Relaxed surfaces of ScSbO4 (I41/a)

Miller indices refer to the conventional cell with roughly a = 9.4 Å, c = 6.4 Å. A slab's termination, or an adsorbate's site, needn't be the most stable one. Unless it was free, the lattice is the bulk crystal's, which may come from another functional.

A (110) slab (32 O, 8 Sb and 8 Sc atoms), relaxed in r2SCAN+rVV10:
48
Lattice="6.3758 0 0 3.1879 6.6489 0 0 0 27.5346" pbc="T T F"
O 3.081 3.17 7.385
O 6.477 3.504 7.474
Sc 4.748 3.33 8.437
O 4.911 1.199 8.63
Sb 1.617 3.337 8.601
O 4.664 5.471 8.558
O 1.478 1.293 8.708
O 8.067 5.387 8.739
Sc 3.177 0.032 8.935
Sb 0.007 0 8.954
O 3.064 3.275 9.967
O 6.454 3.385 10.034
O 3.097 0.073 10.903
O 3.256 6.574 10.874
O 4.889 2.06 12.004
Sc 3.199 3.324 11.958
Sb 6.377 3.322 11.982
O 4.871 4.672 12.045
Sb 1.61 0.001 12.205
O 1.522 1.984 12.152
O 7.868 4.567 12.181
Sc 7.982 6.64 12.298
O 3.308 6.582 13.43
O 3.101 0.054 13.512
O 6.289 3.27 14.022
O 3.308 3.391 14.105
Sc 1.606 3.333 15.237
Sb 4.798 3.324 15.33
O 4.71 1.341 15.383
O 7.868 5.406 15.354
O 1.701 1.265 15.531
O 4.871 5.302 15.49
Sc 0.011 0 15.577
Sb 3.189 0.003 15.552
O 6.285 3.251 16.632
O 3.256 3.399 16.66
O 6.454 6.589 17.5
O 6.252 0.05 17.568
Sb 3.195 3.324 18.58
Sc 6.365 3.293 18.599
O 4.665 2.031 18.827
O 8.067 4.586 18.795
O 1.724 2.125 18.905
Sb 7.993 6.636 18.934
O 4.664 4.502 18.976
Sc 4.748 6.644 19.098
O 6.269 0.154 20.15
O 6.477 6.469 20.06

A (100) slab (48 O, 12 Sb and 12 Sc atoms), relaxed in r2SCAN+rVV10 with the first 30 atoms held:
72
Lattice="6.3758 0 0 0 9.4029 0 0 0 28.5625" pbc="T T F"
O 6.274 3.177 11.71
O 3.27 3.329 11.683
O 0.102 7.879 11.71
O 3.105 8.03 11.683
O 4.699 0.904 12.151
O 1.676 5.605 12.151
O 1.696 0.931 12.303
O 4.68 5.632 12.303
Sc 0 0 13.13
Sb 3.188 0 13.13
Sc 0 4.701 13.13
Sb 3.188 4.701 13.13
O 1.696 3.771 13.956
O 4.68 8.472 13.956
O 4.699 3.798 14.108
O 1.676 8.499 14.108
O 6.274 1.524 14.55
O 0.102 6.226 14.55
O 3.27 1.373 14.577
O 3.105 6.074 14.577
Sc 1.594 2.351 15.48
Sb 4.782 2.351 15.48
Sb 1.594 7.052 15.48
Sc 4.782 7.052 15.48
O 3.29 3.177 16.411
O 6.293 3.329 16.384
O 3.086 7.879 16.411
O 0.082 8.03 16.384
O 4.864 0.904 16.853
O 1.511 5.605 16.853
O 4.883 0.747 7.416
O 1.493 5.449 7.416
O 1.472 0.631 7.465
O 4.904 5.332 7.465
Sc 3.227 0.139 8.347
Sc 3.149 4.84 8.347
Sb 6.333 0.052 8.454
Sb 0.043 4.754 8.454
O 1.47 3.616 9.179
O 4.906 8.317 9.179
O 4.87 3.675 9.317
O 1.505 8.376 9.317
O 3.283 1.474 9.852
O 3.093 6.176 9.852
O 6.305 1.301 9.957
O 0.071 6.003 9.957
Sc 1.591 2.361 10.799
Sb 4.78 2.353 10.77
Sb 1.596 7.054 10.77
Sc 4.785 7.062 10.799
O 1.5 0.932 17.004
O 4.876 5.633 17.004
Sc 3.189 0.013 17.828
Sb 6.372 0.006 17.831
Sb 0.004 4.707 17.831
Sc 3.187 4.714 17.828
O 1.491 3.711 18.639
O 4.885 8.412 18.639
O 4.869 3.773 18.774
O 1.507 8.474 18.774
O 6.286 1.297 19.312
O 0.09 5.999 19.312
O 3.35 1.33 19.386
O 3.026 6.032 19.386
Sb 4.783 2.42 20.179
Sc 1.629 2.478 20.227
Sb 1.593 7.122 20.179
Sc 4.746 7.18 20.227
O 3.293 3.163 21.125
O 3.083 7.864 21.125
O 6.294 2.9 21.224
O 0.082 7.602 21.224

A (110) slab (48 O, 12 Sb and 12 Sc atoms), relaxed in r2SCAN+rVV10 with the first 28 atoms held:
72
Lattice="6.3758 0 0 3.1879 6.6489 0 0 0 34.1835" pbc="T T F"
O 3.29 6.575 13.348
O 3.105 0.053 13.436
O 6.293 3.272 14.099
O 3.29 3.398 14.187
Sc 0 0 15.43
Sb 3.188 0 15.43
O 4.699 1.331 15.377
Sc 1.594 3.324 15.43
Sb 4.782 3.324 15.43
O 7.868 5.406 15.356
O 1.696 1.243 15.503
O 4.864 5.318 15.482
O 6.274 3.251 16.672
O 3.27 3.377 16.76
O 6.458 6.596 17.423
O 6.274 0.074 17.511
O 1.696 2.082 18.68
O 8.052 4.655 18.701
Sc 1.594 0 18.754
Sb 4.782 0 18.754
O 4.699 1.994 18.807
Sb 3.188 3.324 18.754
Sc 6.376 3.324 18.754
O 4.68 4.567 18.828
O 6.478 6.575 19.996
O 6.293 0.053 20.085
O 3.105 3.272 20.748
O 6.478 3.398 20.836
O 3.07 3.161 7.442
O 6.472 3.527 7.537
Sc 4.738 3.331 8.49
O 4.653 5.476 8.498
O 4.904 1.195 8.576
O 1.473 1.296 8.703
Sb 1.611 3.34 8.667
O 8.062 5.39 8.747
Sb 0.002 0.005 8.903
Sc 3.169 0.023 8.859
O 3.065 3.295 10.025
O 6.446 3.363 10.094
O 3.086 0.061 10.835
O 3.255 6.58 10.821
O 4.876 2.058 12.043
Sc 3.189 3.331 12.045
Sb 1.605 0 12.135
Sb 6.372 3.315 12.059
O 4.866 4.675 12.062
O 1.522 1.973 12.157
O 7.86 4.571 12.197
Sc 7.972 6.635 12.192
O 1.522 1.351 22.027
Sb 1.605 3.324 22.048
Sc 4.784 3.338 21.992
O 4.672 5.403 21.987
Sb 6.372 0.009 22.124
O 4.876 1.266 22.14
O 8.054 5.299 22.122
Sc 6.377 6.643 22.138
O 3.086 3.263 23.349
O 6.443 3.393 23.362
O 3.258 6.611 24.09
O 3.065 0.03 24.158
Sc 3.169 3.302 25.324
Sb 6.378 3.32 25.281
O 4.874 4.583 25.436
O 1.473 2.029 25.481
Sb 4.799 6.634 25.516
O 4.904 2.129 25.607
O 7.841 4.497 25.685
Sc 7.926 6.642 25.694
O 3.284 6.446 26.647
O 3.07 0.163 26.742
